Relaxed crystal structures

Ga3C (P6/mmm), relaxed in r2SCAN:
{"group": "P6/mmm", "cell": {"a": 2.627, "c": 21.389}, "sites": [["Ga", "2e", 0, 0, 0.1755], ["Ga", "2e", 0, 0, 0.3021], ["Ga", "2e", 0, 0, 0.436], ["C", "2c", "1/3", "2/3", 0]]}

Ga3C (P-3m1), relaxed in r2SCAN:
{"group": "P-3m1", "cell": {"a": 3.405, "c": 13.017}, "sites": [["Ga", "2c", 0, 0, 0.1171], ["C", "2d", "1/3", "2/3", 0.1363], ["Ga", "2d", "1/3", "2/3", 0.2883], ["Ga", "2d", "2/3", "1/3", 0.4251]]}

Ga3C (C2), relaxed in r2SCAN:
{"group": "C2", "cell": {"a": 7.49, "b": 4.317, "c": 74.361, "beta": 90.05}, "sites": [["Ga", "4c", 0.1559, -0.0052, 0.0052], ["Ga", "4c", 0.6561, -0.0052, 0.0258], ["Ga", "4c", 0.3445, -0.0052, 0.0363], ["Ga", "4c", 0.8444, -0.0053, 0.0568], ["Ga", "4c", 0.1563, -0.0053, 0.0673], ["Ga", "4c", 0.6565, -0.0052, 0.0879], ["Ga", "4c", 0.3449, -0.0054, 0.0984], ["Ga", "4c", 0.8453, -0.0054, 0.1189], ["Ga", "4c", 0.1571, -0.005, 0.1294], ["Ga", "4c", 0.6571, -0.0051, 0.1499], ["Ga", "4c", 0.3455, -0.0052, 0.1604], ["Ga", "4c", 0.8455, -0.005, 0.181], ["Ga", "4c", 0.1573, -0.0049, 0.1914], ["Ga", "4c", 0.6576, -0.0052, 0.212], ["Ga", "4c", 0.346, -0.0049, 0.2224], ["Ga", "4c", 0.8459, -0.0045, 0.243], ["Ga", "4c", 0.1577, -0.0048, 0.2535], ["Ga", "4c", 0.6584, -0.0042, 0.2741], ["Ga", "4c", 0.3465, -0.0036, 0.2846], ["Ga", "4c", 0.8487, -0.0051, 0.3052], ["Ga", "4c", 0.16, -0.0043, 0.3158], ["Ga", "4c", 0.6573, 0, 0.3363], ["Ga", "4c", 0.3468, -0.0012, 0.3468], ["Ga", "4c", 0.8305, -0.0103, 0.3685], ["Ga", "4c", 0.1457, -0.01, 0.3771], ["Ga", "4c", 0.7076, 0.095, 0.4032], ["Ga", "4c", 0.379, 0.1123, 0.4046], ["C", "2b", 0, 0.4489, 0.5], ["C", "2b", 0, 0.7823, 0.5], ["C", "4c", 0.1667, 0.2823, 0.5], ["C", "4c", 0.1667, 0.9489, 0.5], ["C", "4c", -0.0001, 0.117, 0.4524], ["C", "4c", 0, 0.7837, 0.4524], ["C", "4c", 0.1666, 0.617, 0.4525], ["C", "4c", 0.1665, 0.2836, 0.4525], ["C", "4c", 0.3332, 0.117, 0.4524], ["C", "4c", 0.3333, 0.7835, 0.4525]]}

Ga3C (P-1), relaxed in r2SCAN:
{"group": "P-1", "cell": {"a": 4.318, "b": 6.441, "c": 52.476, "alpha": 92.91, "beta": 90, "gamma": 70.24}, "sites": [["Ga", "2i", 0.7075, 0.6179, 0.0038], ["Ga", "2i", 0.7543, 0.0225, 0.0135], ["Ga", "2i", 0.527, 0.4253, 0.0425], ["Ga", "2i", 0.5733, 0.83, 0.0523], ["Ga", "2i", -0.0119, 0.0656, 0.0599], ["Ga", "2i", 0.0357, 0.4696, 0.0696], ["Ga", "2i", 0.8082, 0.8723, 0.0986], ["Ga", "2i", 0.8557, 0.2764, 0.1084], ["Ga", "2i", 0.2703, 0.5121, 0.116], ["Ga", "2i", 0.3168, 0.9161, 0.1257], ["Ga", "2i", 0.091, 0.3192, 0.1548], ["Ga", "2i", 0.1376, 0.7239, 0.1644], ["Ga", "2i", 0.5527, 0.9603, 0.1721], ["Ga", "2i", 0.5989, 0.365, 0.1819], ["Ga", "2i", 0.3716, 0.7676, 0.2109], ["Ga", "2i", 0.4178, 0.1737, 0.2206], ["Ga", "2i", 0.8329, 0.4087, 0.2282], ["Ga", "2i", 0.8807, 0.8137, 0.2381], ["Ga", "2i", 0.654, 0.2142, 0.2668], ["Ga", "2i", 0.6987, 0.619, 0.277], ["Ga", "2i", 0.1132, 0.857, 0.2844], ["Ga", "2i", 0.1651, 0.2596, 0.2944], ["Ga", "2i", -0.0719, 0.6578, 0.3236], ["Ga", "2i", -0.0327, 1.0676, 0.3318], ["Ga", "2i", 0.3902, 0.3021, 0.3431], ["Ga", "2i", 0.4303, 0.7018, 0.35], ["Ga", "2i", 0.1883, 1.0893, 0.3783], ["Ga", "2i", 0.2662, 0.5405, 0.3944], ["Ga", "2i", 0.6685, 0.75, 0.3967], ["Ga", "2i", 0.6627, 1.1612, 0.4], ["C", "2i", 0.0067, -0.0156, 0.4663], ["C", "2i", 0.8066, 0.3846, 0.4663], ["C", "2i", 0.6066, 0.7845, 0.4663], ["C", "2i", 0.4064, 0.1845, 0.4662], ["C", "2i", 0.2067, 0.5845, 0.4663], ["C", "2i", 0.3387, -0.0154, 0.4663], ["C", "2i", 0.1386, 0.3847, 0.4663], ["C", "2i", 0.9388, 0.7846, 0.4663], ["C", "2i", 0.7387, 0.1845, 0.4662], ["C", "2i", 0.5387, 0.5846, 0.4664]]}

Ga3C (P-1), relaxed in r2SCAN:
{"group": "P-1", "cell": {"a": 4.267, "b": 4.828, "c": 55.258, "alpha": 89.74, "beta": 91.46, "gamma": 90}, "sites": [["Ga", "2i", 0.0071, 0.0794, 0.0215], ["Ga", "2i", 0.5071, 0.4166, 0.0215], ["Ga", "2i", 0.0158, 0.578, 0.0476], ["Ga", "2i", 0.5158, 0.9152, 0.0476], ["Ga", "2i", 0.53, 0.0769, 0.0906], ["Ga", "2i", 0.03, 0.414, 0.0907], ["Ga", "2i", 0.5386, 0.5755, 0.1168], ["Ga", "2i", 0.0386, 0.9125, 0.1168], ["Ga", "2i", 0.0529, 0.0743, 0.1599], ["Ga", "2i", 0.5529, 0.4111, 0.1598], ["Ga", "2i", 0.0615, 0.573, 0.186], ["Ga", "2i", 0.5615, 0.91, 0.186], ["Ga", "2i", 0.5757, 0.0712, 0.2291], ["Ga", "2i", 0.0757, 0.4069, 0.2291], ["Ga", "2i", 0.5844, 0.5692, 0.2555], ["Ga", "2i", 0.0843, 0.9044, 0.2551], ["Ga", "2i", 0.0986, 0.0605, 0.2986], ["Ga", "2i", 0.5985, 0.3909, 0.2983], ["Ga", "2i", 0.1068, 0.568, 0.3232], ["Ga", "2i", 0.608, 0.9024, 0.3271], ["Ga", "2i", 0.6228, 0.0636, 0.372], ["Ga", "2i", 0.1203, 0.3515, 0.3645], ["Ga", "2i", 0.6331, 0.5356, 0.4033], ["Ga", "2i", 0.1278, 0.8129, 0.3873], ["C", "2i", -0.0108, 0.0018, 0.468], ["C", "2i", 0.3215, 0.0018, 0.468], ["C", "2i", 0.4892, 0.2518, 0.468], ["C", "2i", 0.8215, 0.2518, 0.468], ["C", "2i", -0.0108, 0.5018, 0.468], ["C", "2i", 0.3215, 0.5018, 0.468], ["C", "2i", 0.4892, 0.7518, 0.468], ["C", "2i", 0.8215, 0.7518, 0.468]]}

Ga3C (C2), relaxed in r2SCAN:
{"group": "C2", "cell": {"a": 4.304, "b": 7.474, "c": 75.173, "beta": 89.33}, "sites": [["Ga", "4c", 0.7479, 0.653, 0.0102], ["Ga", "4c", 0.7457, 0.3412, 0.0206], ["Ga", "4c", 0.7415, 0.8411, 0.0409], ["Ga", "4c", 0.7393, 0.1529, 0.0513], ["Ga", "4c", 0.7351, 0.653, 0.0717], ["Ga", "4c", 0.7329, 0.3412, 0.0821], ["Ga", "4c", 0.7287, 0.8408, 0.1025], ["Ga", "4c", 0.7266, 0.1527, 0.1129], ["Ga", "4c", 0.7223, 0.653, 0.1333], ["Ga", "4c", 0.7202, 0.3411, 0.1437], ["Ga", "4c", 0.716, 0.8413, 0.164], ["Ga", "4c", 0.7138, 0.1531, 0.1745], ["Ga", "4c", 0.7096, 0.6531, 0.1948], ["Ga", "4c", 0.7074, 0.3413, 0.2052], ["Ga", "4c", 0.7032, 0.8409, 0.2257], ["Ga", "4c", 0.7011, 0.1529, 0.236], ["Ga", "4c", 0.6969, 0.6542, 0.2565], ["Ga", "4c", 0.6947, 0.3422, 0.2669], ["Ga", "4c", 0.6905, 0.8419, 0.2875], ["Ga", "4c", 0.6884, 0.154, 0.2978], ["Ga", "4c", 0.6841, 0.6552, 0.3185], ["Ga", "4c", 0.682, 0.3431, 0.3286], ["Ga", "4c", 0.6776, 0.8397, 0.35], ["Ga", "4c", 0.6756, 0.156, 0.3598], ["Ga", "4c", 0.6711, 0.6536, 0.3816], ["Ga", "4c", 0.6684, 0.3234, 0.3947], ["Ga", "4c", 0.6659, -0.0181, 0.4067], ["C", "4c", 0.3333, 0.025, 0.5], ["C", "4c", 0.3333, 0.3583, 0.5], ["C", "4c", 0.3333, 0.6917, 0.5], ["C", "4c", 0.0048, 0.025, 0.4529], ["C", "4c", 0.0047, 0.3583, 0.4529], ["C", "4c", 0.0048, 0.6917, 0.4529], ["C", "4c", 0.3381, 0.025, 0.4529], ["C", "4c", 0.3382, 0.3583, 0.4529], ["C", "4c", 0.3381, 0.6916, 0.4529]]}

Ga3C (C2), relaxed in r2SCAN:
{"group": "C2", "cell": {"a": 4.428, "b": 7.634, "c": 66.754, "beta": 91.14}, "sites": [["Ga", "4c", 0.7532, 0.6558, 0.0114], ["Ga", "4c", 0.7567, 0.3446, 0.0226], ["Ga", "4c", 0.7642, 0.8447, 0.0453], ["Ga", "4c", 0.7676, 0.1558, 0.0566], ["Ga", "4c", 0.7744, 0.6559, 0.0793], ["Ga", "4c", 0.7778, 0.3449, 0.0906], ["Ga", "4c", 0.7846, 0.8443, 0.1133], ["Ga", "4c", 0.7882, 0.1556, 0.1246], ["Ga", "4c", 0.7954, 0.6557, 0.1473], ["Ga", "4c", 0.7987, 0.3445, 0.1585], ["Ga", "4c", 0.8056, 0.8446, 0.1813], ["Ga", "4c", 0.8096, 0.1559, 0.1925], ["Ga", "4c", 0.8162, 0.6552, 0.2153], ["Ga", "4c", 0.8192, 0.3439, 0.2266], ["Ga", "4c", 0.8266, 0.8451, 0.2493], ["Ga", "4c", 0.8303, 0.156, 0.2606], ["Ga", "4c", 0.8369, 0.6543, 0.2833], ["Ga", "4c", 0.8409, 0.3441, 0.2946], ["Ga", "4c", 0.8474, 0.8378, 0.3175], ["Ga", "4c", 0.8511, 0.1491, 0.3284], ["Ga", "4c", 0.8643, 0.6718, 0.3529], ["Ga", "4c", 0.8679, 0.3535, 0.362], ["Ga", "4c", 0.8235, 0.8267, 0.3908], ["Ga", "4c", 0.8101, 0.1544, 0.3975], ["Ga", "4c", 0.9762, 0.6759, 0.4341], ["Ga", "4c", 0.9809, 0.3449, 0.4342], ["Ga", "4c", 0.9835, 0.0069, 0.4346], ["C", "4c", 0.3323, 0.0096, 0.4963], ["C", "4c", 0.3321, 0.343, 0.4963], ["C", "4c", 0.3322, 0.6764, 0.4963], ["C", "4c", 0.3252, 0.0097, 0.4727], ["C", "4c", 0.3251, 0.3429, 0.4726], ["C", "4c", 0.325, 0.6764, 0.4726], ["C", "4c", 0.9894, 0.0101, 0.4657], ["C", "4c", 0.9893, 0.3427, 0.4657], ["C", "4c", 0.9905, 0.6763, 0.4657]]}

GaC3 (R-3m), relaxed in r2SCAN:
{"group": "R-3m", "cell": {"a": 2.545, "c": 38.843}, "sites": [["C", "6c", 0, 0, 0.3398], ["C", "6c", 0, 0, 0.3801], ["C", "6c", 0, 0, 0.059], ["Ga", "6c", 0, 0, 0.1124]]}

Ga3C (P-1), relaxed in r2SCAN:
{"group": "P-1", "cell": {"a": 4.3, "b": 4.317, "c": 50.415, "alpha": 89.78, "beta": 87.98, "gamma": 60.33}, "sites": [["Ga", "2i", -0.0464, 0.5677, 0.3922], ["Ga", "2i", 0.1108, 0.8072, 0.9669], ["Ga", "2i", 0.1652, 0.7733, 0.8756], ["Ga", "2i", 0.2138, 0.7529, 0.7836], ["Ga", "2i", 0.0527, 0.6442, 0.2931], ["Ga", "2i", 0.2655, 0.7318, 0.6914], ["Ga", "2i", 0.1069, 0.6201, 0.2011], ["Ga", "2i", 0.155, 0.6015, 0.109], ["Ga", "2i", 0.208, 0.5714, 0.0162], ["Ga", "2i", 0.3933, 0.7759, 0.6059], ["Ga", "2i", 0.3271, 0.4098, 0.9217], ["Ga", "2i", 0.2105, 0.3063, 0.3408], ["Ga", "2i", 0.3779, 0.3838, 0.8296], ["Ga", "2i", 0.4239, 0.369, 0.7374], ["Ga", "2i", 0.2732, 0.2504, 0.2471], ["Ga", "2i", 0.4811, 0.3204, 0.6466], ["Ga", "2i", 0.3175, 0.2359, 0.155], ["Ga", "2i", 0.3678, 0.2106, 0.0632], ["C", "2i", 0.1834, -0.0087, 0.4649], ["C", "2i", 0.1837, 0.658, 0.4649], ["C", "2i", 0.1495, 0.6755, 0.5351], ["C", "2i", 0.1499, 0.342, 0.5351], ["C", "2i", 0.5167, 0.3247, 0.4649], ["C", "2i", 0.5171, -0.0089, 0.4649]]}
